Relaxed point defects in AgZn2InTe4 (I-4)

Each is one defect in a periodic cell, named by the atoms that it adds and removes. Nearby atoms may have rearranged, and its site needn't be the most stable one. Unless it was free, the lattice is the bulk crystal's, which may come from another functional.

One Ag vacancy (Ag7In8Te32Zn16), relaxed in r2SCAN+rVV10:
63
Lattice="-12.533 0 0 0 -12.533 0 18.7994 18.7994 12.4707" pbc="T T T"
Ag -6.266 -6.266 0
Ag 0 -6.266 0.002
Zn -9.464 -9.452 0.056
Zn -3.069 -3.081 0.056
Te -1.419 -1.544 1.399
Te 1.419 1.544 1.399
Te -7.832 -7.97 1.523
Te -1.547 -7.974 1.524
Te -4.701 -4.563 1.523
Te 1.547 -4.559 1.524
Te -7.829 -1.688 1.527
Te -4.704 1.688 1.527
In -3.122 -6.271 3.109
In 3.122 -6.262 3.109
Zn -6.269 -3.129 3.111
Zn -0.051 -3.072 3.056
In -3.089 -0.044 3.066
In 3.089 0.044 3.066
Zn -6.264 3.129 3.111
Zn 0.051 3.072 3.056
Te -1.433 -4.665 4.686
Te 4.823 -4.684 4.705
Te -4.81 -1.581 4.693
Te 1.447 -1.587 4.69
Te -1.447 1.587 4.69
Te 4.81 1.581 4.693
Te -4.823 4.684 4.705
Te 1.433 4.665 4.686
Zn 0 0 6.216
Zn 6.266 0 6.235
Ag -3.126 3.133 6.236
Ag 3.134 3.141 6.235
Zn 0 6.266 6.235
Ag 3.126 9.4 6.236
Ag 9.399 9.392 6.235
Zn 6.266 6.266 6.255
Te 1.582 1.443 7.766
Te 7.847 1.456 7.778
Te 4.68 4.819 7.781
Te 10.932 4.833 7.784
Te 1.601 7.7 7.784
Te 7.853 7.714 7.781
Te 4.686 11.077 7.778
Te 10.951 11.089 7.766
In 12.537 3.144 9.361
In 6.31 3.178 9.404
Zn 9.338 6.215 9.415
Zn 3.195 6.318 9.415
In 6.223 9.355 9.404
In 12.529 9.389 9.361
Zn 3.138 12.535 9.36
Zn 9.395 12.531 9.36
Te 14.24 4.72 10.947
Te 10.826 7.813 10.947
Te 7.954 10.971 10.943
Te 14.236 10.967 10.947
Te 4.579 14.095 10.943
Te 10.83 14.099 10.947
Te 7.811 4.847 11.072
Te 4.722 7.686 11.072
Zn 15.719 9.336 12.415
Zn 9.347 15.73 12.415
Ag 12.533 6.266 12.469
